Relaxed structures from a DFT study of 2,2,6,6-tetramethyl-3,5-heptanedione (enol) adsorbed on amorphous SiO2 with 4.1 OH per nm²

They can include metastable forms and reference structures, such as a clean host or a free molecule. Learned potentials proposed many of the starting structures, and made any amorphous part.

A slab (C11H44O122Si58), relaxed in r2SCAN+rVV10 with the first 68 atoms held:
235
Lattice="16.9037 0 0 -0.0083 17.1644 0 0 0 35" pbc="T T F"
H 10.616 1.342 5
H 2.16 9.924 5
H 2.668 0.668 5.221
H 15.612 7.37 5.189
H 7.798 8.538 5.236
H 11.116 9.251 5.221
H 7.156 15.953 5.189
H 16.245 17.12 5.236
O 8.445 7.943 5.618
O 16.893 16.526 5.618
O 2.127 1.013 5.933
O 10.575 9.595 5.933
O 16.772 5.327 6.092
O 8.316 13.909 6.092
H 2.018 3.974 6.212
H 10.465 12.556 6.212
Si 10.798 1.415 6.449
Si 15.903 6.655 6.436
Si 2.342 9.997 6.449
Si 7.447 15.237 6.436
O 12.301 2.023 6.744
Si 9.534 8.569 6.654
O 3.845 10.605 6.744
Si 1.078 17.151 6.654
H 5.013 0.811 6.884
H 13.46 9.393 6.884
Si 1.007 4.649 7.027
Si 9.455 13.231 7.027
O 9.667 2.399 7.086
O 14.518 6.223 7.147
O 2.218 8.501 7.092
O 1.211 10.981 7.086
O 6.062 14.805 7.147
O 10.665 17.083 7.092
O 10.306 7.273 7.21
O 1.85 15.855 7.21
O 16.693 7.598 7.481
O 8.237 16.18 7.481
O 14.925 2.126 7.704
O 6.469 10.708 7.704
O 0.374 0.865 7.784
O 1.732 5.891 7.81
O 8.822 9.447 7.784
O 10.179 14.474 7.81
O 10.386 4.781 7.875
O 1.93 13.363 7.875
Si 13.327 1.973 8
O 0.263 3.551 7.951
Si 1.32 7.47 7.968
Si 4.871 10.555 8
O 8.71 12.133 7.951
Si 9.767 16.052 7.968
Si 16.445 2.143 8.301
Si 9.608 3.451 8.312
Si 10.825 6.255 8.346
Si 7.989 10.725 8.301
Si 1.152 12.034 8.312
Si 2.369 14.837 8.346
O 13.062 0.506 8.647
O 4.606 9.089 8.647
O 8.096 3.811 8.835
O 16.543 12.393 8.835
O 12.956 3.131 9.101
O 4.5 11.713 9.101
O 10.351 2.717 9.562
O 1.894 11.3 9.562
O 10.039 6.651 9.685
O 1.583 15.233 9.685
Si 5.179 0.865 8.329
Si 13.619 9.451 8.33
O 6.316 1.986 8.458
O 14.754 10.573 8.463
O 12.415 6.213 8.661
Si 14.005 6.526 8.67
O 3.959 14.797 8.66
Si 5.55 15.106 8.669
O 14.188 8.09 8.99
O 5.739 16.67 8.988
O 12.267 9.821 9.149
O 3.833 1.236 9.156
O 1.252 7.872 9.536
O 9.699 16.458 9.534
Si 7.004 2.893 9.57
Si 15.449 11.48 9.573
O 14.899 5.774 9.812
O 6.446 14.355 9.805
O 16.496 1.977 9.902
O 8.029 10.557 9.902
Si 13.199 0.094 10.215
Si 4.747 8.677 10.213
O 5.82 3.754 10.276
O 14.278 12.352 10.279
O 2.116 2.528 10.549
O 6.158 7.972 10.488
O 14.604 16.565 10.503
O 7.91 1.99 10.579
O 16.356 10.568 10.575
O 10.544 11.107 10.556
Si 3.271 1.396 10.669
Si 13.176 3 10.704
O 3.529 7.757 10.713
Si 11.709 9.989 10.663
Si 4.717 11.582 10.705
O 11.973 16.339 10.713
O 0.16 4.373 10.773
O 8.6 12.951 10.785
Si 9.469 2.361 10.912
Si 0.568 2.795 10.912
Si 1.008 10.946 10.91
Si 8.997 11.371 10.925
O 14.657 3.508 11.031
Si 15.525 4.867 11.006
Si 1.961 8.102 10.962
O 6.193 12.1 11.035
Si 7.065 13.457 11.01
Si 10.404 16.679 10.966
O 13.12 1.444 11.104
Si 10.06 7.35 11.14
O 4.669 10.025 11.101
Si 1.6 15.931 11.14
O 11.179 8.541 11.212
O 2.722 17.12 11.217
O 8.624 8.022 11.376
O 0.17 16.62 11.365
O 10.194 1.047 11.493
O 1.736 9.632 11.489
O 12.885 10.604 11.63
O 4.445 1.997 11.651
Si 5.192 3.448 11.744
O 12.192 3.772 11.731
Si 13.636 12.054 11.744
O 3.724 12.348 11.727
Si 7.088 7.85 11.802
O 0.919 12.253 11.849
Si 15.544 16.436 11.81
O 9.389 3.671 11.85
O 1.426 7.172 12.168
O 9.861 15.748 12.163
O 4.14 4.536 12.35
O 10.231 6.192 12.27
O 12.604 13.163 12.327
O 1.755 14.773 12.268
O 0.38 2.227 12.403
O 6.79 6.359 12.354
O 8.799 10.793 12.414
O 15.261 14.944 12.359
O 15.421 5.425 12.523
O 6.955 14.035 12.517
O 6.492 3.626 12.716
O 14.936 12.211 12.722
O 15.271 0.48 12.884
O 6.788 9.061 12.86
Si 9.693 4.815 12.956
Si 1.224 13.396 12.956
H 13.771 8.869 13.068
Si 12.214 3.666 13.382
Si 6.848 5.091 13.367
H 13.074 7.275 13.402
Si 3.757 12.268 13.379
Si 15.292 13.673 13.376
H 12.998 1.572 13.457
Si 16.187 1.717 13.468
Si 7.677 10.298 13.469
H 4.623 10.208 13.57
O 3.482 6.709 13.747
Si 1.944 7.258 13.719
O 11.916 15.299 13.737
Si 10.363 15.801 13.723
O 15.268 2.995 13.817
Si 4.112 5.238 13.834
C 13.651 8.099 13.829
O 6.783 11.601 13.789
Si 12.551 13.826 13.836
O 12.303 2.11 13.855
O 10.825 4.247 13.941
Si 14.96 4.604 13.875
O 8.373 5.04 13.879
H 11.518 9.87 13.917
O 3.861 10.716 13.872
O 2.358 12.824 13.934
Si 6.49 13.214 13.868
O 4.878 13.257 13.948
O 16.817 13.617 13.892
O 13.348 4.636 13.968
H 10.814 0.816 14.15
H 14.638 7.718 14.097
H 2.473 9.435 14.098
H 10.932 8.248 14.312
O 1.846 8.732 14.338
O 10.218 0.089 14.382
O 5.633 5.324 14.423
O 14.079 13.935 14.422
O 9.506 14.736 14.606
O 0.14 1.21 14.745
O 1.055 6.261 14.652
C 11.507 9.096 14.686
O 3.122 4.411 14.837
O 8.341 9.681 14.804
O 11.597 12.947 14.81
H 3.188 3.458 14.925
H 1.562 5.486 14.95
H 10.04 13.977 14.903
H 16.402 5.795 15.045
C 12.912 8.642 15.066
H 11.988 12.091 15.097
H 7.946 14.356 15.064
O 15.563 5.309 15.176
O 7.098 13.881 15.181
H 8.832 10.267 15.383
O 13.266 10.999 15.446
H 16.593 0.77 15.466
H 10.989 9.49 15.563
C 13.716 9.824 15.589
H 1.287 10.887 15.615
H 12.19 6.727 15.736
C 12.814 7.534 16.125
H 14.415 11.836 16.083
C 14.973 9.607 16.211
H 15.343 8.602 16.322
H 13.785 7.102 16.363
H 0.912 12.36 16.517
H 0.718 8.601 16.61
C 1.183 11.31 16.614
O 15.304 11.902 16.559
C 15.72 10.659 16.697
H 12.358 7.907 17.045
H 2.151 11.242 17.115
C 0.131 10.534 17.422
C 0.567 9.079 17.578
H 1.519 9.05 18.112
H 16.747 8.501 18.156
H 16.58 12.222 18.727
C 16.873 11.176 18.81
H 0.921 11.122 19.342
H 16.121 10.649 19.402

A slab (C11H44O122Si58), relaxed in r2SCAN+rVV10 with the first 68 atoms held:
235
Lattice="16.9037 0 0 -0.0083 17.1644 0 0 0 35" pbc="T T F"
H 10.616 1.342 5
H 2.16 9.924 5
H 2.668 0.668 5.221
H 15.612 7.37 5.189
H 7.798 8.538 5.236
H 11.116 9.251 5.221
H 7.156 15.953 5.189
H 16.245 17.12 5.236
O 8.445 7.943 5.618
O 16.893 16.526 5.618
O 2.127 1.013 5.933
O 10.575 9.595 5.933
O 16.772 5.327 6.092
O 8.316 13.909 6.092
H 2.018 3.974 6.212
H 10.465 12.556 6.212
Si 10.798 1.415 6.449
Si 15.903 6.655 6.436
Si 2.342 9.997 6.449
Si 7.447 15.237 6.436
O 12.301 2.023 6.744
Si 9.534 8.569 6.654
O 3.845 10.605 6.744
Si 1.078 17.151 6.654
H 5.013 0.811 6.884
H 13.46 9.393 6.884
Si 1.007 4.649 7.027
Si 9.455 13.231 7.027
O 9.667 2.399 7.086
O 14.518 6.223 7.147
O 2.218 8.501 7.092
O 1.211 10.981 7.086
O 6.062 14.805 7.147
O 10.665 17.083 7.092
O 10.306 7.273 7.21
O 1.85 15.855 7.21
O 16.693 7.598 7.481
O 8.237 16.18 7.481
O 14.925 2.126 7.704
O 6.469 10.708 7.704
O 0.374 0.865 7.784
O 1.732 5.891 7.81
O 8.822 9.447 7.784
O 10.179 14.474 7.81
O 10.386 4.781 7.875
O 1.93 13.363 7.875
Si 13.327 1.973 8
O 0.263 3.551 7.951
Si 1.32 7.47 7.968
Si 4.871 10.555 8
O 8.71 12.133 7.951
Si 9.767 16.052 7.968
Si 16.445 2.143 8.301
Si 9.608 3.451 8.312
Si 10.825 6.255 8.346
Si 7.989 10.725 8.301
Si 1.152 12.034 8.312
Si 2.369 14.837 8.346
O 13.062 0.506 8.647
O 4.606 9.089 8.647
O 8.096 3.811 8.835
O 16.543 12.393 8.835
O 12.956 3.131 9.101
O 4.5 11.713 9.101
O 10.351 2.717 9.562
O 1.894 11.3 9.562
O 10.039 6.651 9.685
O 1.583 15.233 9.685
Si 5.182 0.864 8.327
Si 13.617 9.451 8.331
O 6.323 1.981 8.45
O 14.75 10.576 8.461
O 12.416 6.214 8.66
Si 14.005 6.528 8.667
O 3.96 14.797 8.661
Si 5.552 15.104 8.67
O 14.193 8.091 8.988
O 5.737 16.669 8.989
O 3.836 1.244 9.15
O 12.267 9.809 9.157
O 1.25 7.868 9.54
O 9.709 16.454 9.536
Si 7.005 2.889 9.566
Si 15.442 11.485 9.571
O 14.901 5.774 9.805
O 6.455 14.356 9.803
O 16.502 1.98 9.903
O 8.038 10.554 9.903
Si 13.205 0.1 10.214
Si 4.748 8.676 10.214
O 5.818 3.749 10.267
O 14.26 12.35 10.274
O 6.155 7.966 10.493
O 14.624 16.592 10.486
O 7.911 1.983 10.574
O 2.121 2.529 10.551
O 16.348 10.576 10.578
O 10.552 11.101 10.568
Si 3.279 1.399 10.664
Si 13.179 3.004 10.703
O 3.526 7.759 10.713
Si 11.714 9.978 10.674
Si 4.719 11.58 10.705
O 11.988 16.337 10.718
O 0.164 4.379 10.772
O 8.605 12.943 10.792
Si 9.469 2.354 10.909
Si 0.574 2.801 10.91
Si 1.004 10.951 10.907
Si 9.002 11.362 10.936
O 14.662 3.509 11.025
Si 15.527 4.87 11
Si 1.961 8.107 10.968
O 6.196 12.097 11.019
Si 7.069 13.451 11.009
Si 10.415 16.674 10.966
O 13.119 1.449 11.106
Si 10.056 7.345 11.144
O 4.666 10.024 11.098
Si 1.618 15.931 11.139
O 11.179 8.534 11.227
O 2.739 17.119 11.21
O 8.621 8.017 11.381
O 0.192 16.629 11.372
O 10.197 1.042 11.491
O 1.727 9.637 11.492
O 4.452 1.993 11.648
O 12.898 10.587 11.637
Si 5.196 3.445 11.737
O 12.199 3.78 11.73
Si 13.632 12.043 11.747
O 3.728 12.344 11.733
O 9.389 3.661 11.848
Si 7.083 7.86 11.813
O 0.918 12.265 11.837
Si 15.56 16.456 11.793
O 1.436 7.193 12.192
O 9.877 15.744 12.166
O 4.143 4.527 12.348
O 10.224 6.181 12.269
O 1.786 14.774 12.265
O 15.263 14.96 12.323
O 0.385 2.239 12.405
O 6.787 6.367 12.373
O 8.814 10.785 12.425
O 12.595 13.132 12.367
O 15.414 5.437 12.513
O 6.95 14.027 12.515
O 6.498 3.625 12.702
O 14.952 12.236 12.694
O 15.279 0.49 12.876
O 6.783 9.076 12.856
Si 1.244 13.398 12.946
Si 9.69 4.804 12.952
H 14.981 9.726 13.341
Si 15.315 13.698 13.339
H 13.019 1.586 13.449
Si 12.22 3.675 13.38
Si 6.848 5.085 13.365
Si 3.765 12.259 13.385
Si 16.186 1.732 13.463
Si 7.693 10.299 13.494
H 4.685 10.233 13.627
Si 1.973 7.268 13.738
O 11.932 15.299 13.744
Si 10.377 15.804 13.725
O 15.256 3.004 13.801
Si 4.116 5.221 13.836
O 3.501 6.697 13.752
O 6.751 11.587 13.757
O 12.324 2.119 13.853
O 10.822 4.234 13.938
Si 14.956 4.614 13.864
O 8.372 5.022 13.879
H 15.17 8.044 13.864
O 3.885 10.709 13.878
O 2.354 12.797 13.934
Si 6.486 13.199 13.865
O 16.832 13.646 13.87
Si 12.587 13.839 13.853
O 13.344 4.657 13.969
H 16.544 9.165 13.951
O 4.872 13.264 13.954
H 10.836 0.821 14.138
C 15.463 9.077 14.069
H 2.551 9.435 14.138
O 10.242 0.095 14.38
O 5.636 5.296 14.43
O 1.916 8.737 14.377
O 14.121 13.96 14.408
O 9.514 14.747 14.611
O 0.131 1.233 14.749
O 1.07 6.274 14.664
O 3.119 4.395 14.833
O 12.979 10.347 14.813
H 3.165 3.439 14.898
O 8.318 9.775 14.863
H 11.97 10.086 14.903
O 11.671 12.999 14.904
H 1.57 5.495 14.961
H 16.413 5.8 15.026
H 10.036 14.005 14.956
H 9.272 9.66 15.065
H 7.942 14.345 15.058
O 15.575 5.31 15.162
H 15.105 11.624 15.163
H 12.024 12.152 15.203
O 7.098 13.868 15.175
H 16.579 0.801 15.473
H 10.433 6.182 15.546
H 9.145 7.405 15.461
O 10.851 9.428 15.485
C 15.091 9.477 15.512
C 13.59 9.459 15.582
H 16.667 10.945 15.642
C 15.59 10.899 15.809
C 9.758 6.805 16.134
H 15.418 7.477 16.317
C 11.426 8.607 16.274
C 12.839 8.579 16.336
H 16.817 8.547 16.373
C 15.734 8.504 16.497
H 9.098 6.143 16.698
H 15.39 11.173 16.847
H 13.341 7.865 16.964
C 10.552 7.69 17.108
H 8.961 9.179 17.282
H 12.033 6.136 17.502
H 15.5 8.77 17.53
C 9.589 8.565 17.926
C 11.362 6.8 18.049
H 8.94 7.92 18.521
H 10.676 6.176 18.624
H 10.136 9.219 18.609
H 11.95 7.387 18.758

A slab (C11H44O122Si58), relaxed in r2SCAN+rVV10 with the first 68 atoms held:
235
Lattice="16.9037 0 0 -0.0083 17.1644 0 0 0 35" pbc="T T F"
H 10.616 1.342 5
H 2.16 9.924 5
H 2.668 0.668 5.221
H 15.612 7.37 5.189
H 7.798 8.538 5.236
H 11.116 9.251 5.221
H 7.156 15.953 5.189
H 16.245 17.12 5.236
O 8.445 7.943 5.618
O 16.893 16.526 5.618
O 2.127 1.013 5.933
O 10.575 9.595 5.933
O 16.772 5.327 6.092
O 8.316 13.909 6.092
H 2.018 3.974 6.212
H 10.465 12.556 6.212
Si 10.798 1.415 6.449
Si 15.903 6.655 6.436
Si 2.342 9.997 6.449
Si 7.447 15.237 6.436
O 12.301 2.023 6.744
Si 9.534 8.569 6.654
O 3.845 10.605 6.744
Si 1.078 17.151 6.654
H 5.013 0.811 6.884
H 13.46 9.393 6.884
Si 1.007 4.649 7.027
Si 9.455 13.231 7.027
O 9.667 2.399 7.086
O 14.518 6.223 7.147
O 2.218 8.501 7.092
O 1.211 10.981 7.086
O 6.062 14.805 7.147
O 10.665 17.083 7.092
O 10.306 7.273 7.21
O 1.85 15.855 7.21
O 16.693 7.598 7.481
O 8.237 16.18 7.481
O 14.925 2.126 7.704
O 6.469 10.708 7.704
O 0.374 0.865 7.784
O 1.732 5.891 7.81
O 8.822 9.447 7.784
O 10.179 14.474 7.81
O 10.386 4.781 7.875
O 1.93 13.363 7.875
Si 13.327 1.973 8
O 0.263 3.551 7.951
Si 1.32 7.47 7.968
Si 4.871 10.555 8
O 8.71 12.133 7.951
Si 9.767 16.052 7.968
Si 16.445 2.143 8.301
Si 9.608 3.451 8.312
Si 10.825 6.255 8.346
Si 7.989 10.725 8.301
Si 1.152 12.034 8.312
Si 2.369 14.837 8.346
O 13.062 0.506 8.647
O 4.606 9.089 8.647
O 8.096 3.811 8.835
O 16.543 12.393 8.835
O 12.956 3.131 9.101
O 4.5 11.713 9.101
O 10.351 2.717 9.562
O 1.894 11.3 9.562
O 10.039 6.651 9.685
O 1.583 15.233 9.685
Si 5.179 0.867 8.327
Si 13.615 9.449 8.33
O 6.318 1.986 8.45
O 14.751 10.572 8.456
O 12.415 6.212 8.66
Si 14.004 6.527 8.668
O 3.96 14.798 8.661
Si 5.551 15.106 8.67
O 14.19 8.091 8.989
O 5.735 16.672 8.988
O 3.834 1.246 9.152
O 12.263 9.811 9.15
O 1.253 7.868 9.54
O 9.71 16.454 9.536
Si 7.004 2.891 9.566
Si 15.443 11.481 9.565
O 14.9 5.774 9.806
O 6.457 14.361 9.801
O 16.499 1.981 9.903
O 8.034 10.556 9.903
Si 13.204 0.1 10.214
Si 4.749 8.681 10.217
O 5.82 3.753 10.271
O 14.262 12.353 10.26
O 6.16 7.983 10.508
O 14.623 16.591 10.487
O 7.909 1.982 10.572
O 2.118 2.53 10.552
O 16.347 10.572 10.574
O 10.547 11.098 10.568
Si 3.276 1.4 10.666
Si 13.178 3.004 10.703
O 3.529 7.762 10.715
Si 11.712 9.979 10.669
Si 4.716 11.584 10.706
O 11.987 16.338 10.72
O 0.161 4.38 10.775
O 8.603 12.946 10.793
Si 9.467 2.352 10.908
Si 0.571 2.802 10.911
Si 1.002 10.95 10.906
Si 8.998 11.364 10.937
O 14.659 3.51 11.029
Si 15.524 4.872 11.002
Si 1.962 8.108 10.967
O 6.192 12.105 11.018
Si 7.067 13.457 11.009
Si 10.414 16.672 10.968
O 13.119 1.448 11.105
Si 10.06 7.346 11.143
O 4.667 10.029 11.102
Si 1.614 15.933 11.139
O 11.185 8.533 11.224
O 2.737 17.12 11.211
O 8.628 8.022 11.38
O 0.189 16.633 11.37
O 10.192 1.039 11.494
O 1.726 9.638 11.492
O 4.449 1.999 11.65
O 12.899 10.591 11.625
Si 5.195 3.451 11.74
O 12.194 3.777 11.728
Si 13.632 12.048 11.728
O 3.72 12.345 11.73
O 9.383 3.661 11.845
Si 7.094 7.868 11.823
O 0.911 12.265 11.834
Si 15.559 16.457 11.795
O 1.433 7.192 12.188
O 9.877 15.735 12.163
O 4.144 4.536 12.35
O 10.226 6.181 12.267
O 12.596 13.143 12.337
O 1.774 14.774 12.266
O 15.264 14.961 12.325
O 0.381 2.241 12.406
O 6.794 6.372 12.371
O 8.806 10.791 12.426
O 15.409 5.439 12.516
O 6.945 14.039 12.513
O 6.497 3.63 12.707
O 14.944 12.234 12.686
O 15.277 0.491 12.877
Si 9.688 4.804 12.947
O 6.816 9.068 12.892
Si 1.234 13.397 12.946
H 14.878 9.718 13.35
Si 15.306 13.694 13.337
Si 12.216 3.669 13.377
Si 6.848 5.092 13.366
Si 3.756 12.265 13.383
H 13.012 1.579 13.455
Si 16.183 1.734 13.466
Si 7.692 10.328 13.512
H 4.681 10.244 13.637
Si 1.961 7.27 13.737
O 6.73 11.603 13.746
Si 10.361 15.776 13.728
O 15.256 3.009 13.807
Si 4.114 5.231 13.837
O 3.492 6.704 13.756
Si 12.575 13.813 13.84
O 11.913 15.271 13.764
O 12.316 2.115 13.854
O 10.817 4.229 13.934
Si 14.949 4.618 13.867
O 8.374 5.029 13.879
H 15.233 8.066 13.877
O 3.878 10.718 13.883
O 2.344 12.798 13.933
Si 6.47 13.216 13.861
O 4.856 13.282 13.944
O 16.822 13.637 13.872
O 13.337 4.653 13.968
H 16.474 9.325 14.011
H 10.802 0.793 14.148
C 15.405 9.124 14.093
H 2.527 9.437 14.143
O 10.216 0.062 14.392
O 5.636 5.311 14.429
O 1.892 8.738 14.376
O 14.107 13.951 14.399
O 9.495 14.708 14.598
O 1.059 6.27 14.658
O 0.128 1.233 14.751
O 3.121 4.401 14.834
H 11.801 9.754 14.816
O 12.762 10.12 14.777
H 3.177 3.446 14.907
O 8.325 9.935 14.921
O 11.67 12.921 14.854
H 10.009 13.947 14.914
H 1.563 5.494 14.958
H 16.402 5.803 15.029
H 11.971 12.02 15.04
H 9.146 9.421 15.051
H 7.925 14.34 15.071
O 15.56 5.321 15.164
H 14.736 11.611 15.19
O 7.069 13.883 15.178
O 10.724 8.885 15.35
H 16.576 0.801 15.474
C 13.449 9.278 15.548
C 14.941 9.469 15.524
H 9.033 6.788 15.696
H 16.341 11.099 15.726
C 15.269 10.932 15.849
H 11.233 5.412 16.029
C 11.372 8.171 16.169
H 15.46 7.508 16.325
C 12.787 8.304 16.254
H 16.736 8.719 16.422
C 15.661 8.561 16.519
C 9.163 7.13 16.724
H 8.66 8.092 16.829
H 13.348 7.644 16.892
H 15 11.172 16.881
C 11.277 5.822 17.037
C 10.64 7.218 17.098
H 12.318 5.825 17.36
H 8.667 6.413 17.379
H 15.374 8.791 17.548
H 10.724 5.153 17.7
C 10.777 7.787 18.523
H 10.353 8.791 18.588
H 11.82 7.832 18.838
H 10.236 7.142 19.217

A slab (C11H44O122Si58), relaxed in r2SCAN+rVV10 with the first 68 atoms held:
235
Lattice="16.9037 0 0 -0.0083 17.1644 0 0 0 35" pbc="T T F"
H 10.616 1.342 5
H 2.16 9.924 5
H 2.668 0.668 5.221
H 15.612 7.37 5.189
H 7.798 8.538 5.236
H 11.116 9.251 5.221
H 7.156 15.953 5.189
H 16.245 17.12 5.236
O 8.445 7.943 5.618
O 16.893 16.526 5.618
O 2.127 1.013 5.933
O 10.575 9.595 5.933
O 16.772 5.327 6.092
O 8.316 13.909 6.092
H 2.018 3.974 6.212
H 10.465 12.556 6.212
Si 10.798 1.415 6.449
Si 15.903 6.655 6.436
Si 2.342 9.997 6.449
Si 7.447 15.237 6.436
O 12.301 2.023 6.744
Si 9.534 8.569 6.654
O 3.845 10.605 6.744
Si 1.078 17.151 6.654
H 5.013 0.811 6.884
H 13.46 9.393 6.884
Si 1.007 4.649 7.027
Si 9.455 13.231 7.027
O 9.667 2.399 7.086
O 14.518 6.223 7.147
O 2.218 8.501 7.092
O 1.211 10.981 7.086
O 6.062 14.805 7.147
O 10.665 17.083 7.092
O 10.306 7.273 7.21
O 1.85 15.855 7.21
O 16.693 7.598 7.481
O 8.237 16.18 7.481
O 14.925 2.126 7.704
O 6.469 10.708 7.704
O 0.374 0.865 7.784
O 1.732 5.891 7.81
O 8.822 9.447 7.784
O 10.179 14.474 7.81
O 10.386 4.781 7.875
O 1.93 13.363 7.875
Si 13.327 1.973 8
O 0.263 3.551 7.951
Si 1.32 7.47 7.968
Si 4.871 10.555 8
O 8.71 12.133 7.951
Si 9.767 16.052 7.968
Si 16.445 2.143 8.301
Si 9.608 3.451 8.312
Si 10.825 6.255 8.346
Si 7.989 10.725 8.301
Si 1.152 12.034 8.312
Si 2.369 14.837 8.346
O 13.062 0.506 8.647
O 4.606 9.089 8.647
O 8.096 3.811 8.835
O 16.543 12.393 8.835
O 12.956 3.131 9.101
O 4.5 11.713 9.101
O 10.351 2.717 9.562
O 1.894 11.3 9.562
O 10.039 6.651 9.685
O 1.583 15.233 9.685
Si 5.183 0.863 8.328
Si 13.62 9.451 8.332
O 6.324 1.98 8.452
O 14.756 10.573 8.46
O 12.416 6.214 8.66
Si 14.005 6.527 8.668
O 3.96 14.796 8.661
Si 5.551 15.102 8.671
O 14.195 8.09 8.988
O 5.737 16.667 8.99
O 3.838 1.246 9.152
O 12.275 9.813 9.165
O 1.249 7.87 9.539
O 9.709 16.455 9.536
Si 7.005 2.89 9.567
Si 15.444 11.483 9.573
O 14.9 5.774 9.807
O 6.448 14.349 9.808
O 16.498 1.981 9.903
O 8.039 10.553 9.903
Si 13.206 0.1 10.214
Si 4.744 8.671 10.21
O 5.82 3.751 10.268
O 14.261 12.345 10.276
O 2.118 2.528 10.549
O 6.151 7.955 10.477
O 14.625 16.591 10.485
O 7.911 1.984 10.575
O 16.351 10.576 10.58
O 10.555 11.105 10.564
Si 3.278 1.4 10.665
Si 13.177 3.003 10.703
O 3.523 7.754 10.713
Si 11.717 9.982 10.68
Si 4.719 11.576 10.704
O 11.987 16.338 10.717
O 0.161 4.379 10.774
O 8.604 12.942 10.792
Si 9.469 2.355 10.91
Si 0.571 2.801 10.911
Si 1.007 10.95 10.909
Si 9.005 11.362 10.932
O 14.658 3.51 11.029
Si 15.525 4.87 11.004
Si 1.958 8.105 10.967
O 6.197 12.089 11.03
Si 7.067 13.446 11.013
Si 10.415 16.675 10.966
O 13.12 1.448 11.106
Si 10.053 7.347 11.143
O 4.663 10.019 11.095
Si 1.62 15.933 11.138
O 11.174 8.538 11.228
O 2.744 17.119 11.209
O 8.616 8.017 11.377
O 0.197 16.637 11.368
O 10.197 1.043 11.492
O 1.729 9.635 11.492
O 4.448 2 11.65
Si 5.193 3.452 11.737
O 12.192 3.776 11.728
O 12.894 10.594 11.65
O 3.73 12.341 11.732
O 9.384 3.664 11.848
Si 7.076 7.856 11.798
Si 13.635 12.049 11.751
O 0.925 12.263 11.841
Si 15.566 16.456 11.79
O 1.427 7.187 12.185
O 9.877 15.742 12.164
O 4.141 4.539 12.343
O 10.22 6.185 12.269
O 1.788 14.775 12.264
O 15.283 14.954 12.31
O 0.382 2.241 12.406
O 6.782 6.369 12.367
O 8.818 10.778 12.419
O 12.606 13.15 12.361
O 15.412 5.435 12.518
O 6.955 14.019 12.521
O 6.492 3.63 12.707
O 14.955 12.237 12.699
O 6.756 9.085 12.823
O 15.281 0.486 12.874
Si 1.251 13.398 12.948
Si 9.685 4.808 12.952
Si 15.324 13.7 13.338
H 13.004 1.579 13.447
Si 12.213 3.67 13.378
Si 6.843 5.091 13.366
H 14.824 9.722 13.438
Si 3.768 12.247 13.383
Si 16.184 1.73 13.465
Si 7.691 10.276 13.472
H 4.641 10.19 13.564
Si 1.95 7.261 13.735
O 11.936 15.31 13.741
Si 10.377 15.796 13.724
O 15.254 3.002 13.805
Si 4.109 5.23 13.833
O 3.485 6.704 13.755
O 6.801 11.584 13.794
O 12.313 2.116 13.853
O 10.816 4.234 13.937
Si 14.95 4.612 13.867
O 8.367 5.03 13.879
O 3.874 10.692 13.866
O 2.364 12.801 13.935
Si 6.501 13.192 13.875
O 16.84 13.645 13.872
Si 12.597 13.851 13.852
O 13.337 4.652 13.966
H 14.905 8.037 13.984
H 16.371 9.038 13.957
O 4.887 13.233 13.959
H 10.814 0.812 14.148
C 15.297 9.044 14.147
H 2.496 9.431 14.139
O 10.224 0.083 14.386
O 5.63 5.31 14.427
O 1.867 8.729 14.375
O 14.133 13.982 14.402
O 9.526 14.722 14.601
O 0.13 1.23 14.749
O 1.053 6.256 14.654
O 3.116 4.396 14.826
O 8.318 9.616 14.787
H 3.168 3.44 14.887
H 1.556 5.477 14.945
O 11.701 12.994 14.901
H 10.061 13.99 14.95
H 16.393 5.802 15.039
H 9.211 9.761 15.138
O 12.936 10.519 15.136
H 7.95 14.344 15.066
O 15.555 5.311 15.169
H 15.157 11.633 15.199
H 12.103 12.154 15.182
O 7.098 13.881 15.182
H 11.592 10.145 15.395
H 16.58 0.787 15.467
H 10.618 6.271 15.538
H 9.266 7.425 15.459
C 15.055 9.504 15.6
H 16.719 10.876 15.559
O 10.813 9.6 15.837
C 13.549 9.588 15.755
C 15.659 10.895 15.818
C 9.873 6.81 16.124
H 15.361 7.492 16.396
H 16.787 8.525 16.395
C 12.818 8.627 16.502
C 11.44 8.653 16.515
H 9.22 6.073 16.597
C 15.708 8.512 16.561
H 15.567 11.202 16.862
H 13.34 7.855 17.036
C 10.553 7.66 17.214
H 8.861 9.036 17.384
H 12.069 6.135 17.586
H 15.523 8.784 17.603
C 9.488 8.417 18.024
C 11.351 6.743 18.14
H 8.847 7.694 18.529
H 10.663 6.063 18.643
H 9.949 9.053 18.782
H 11.886 7.309 18.905
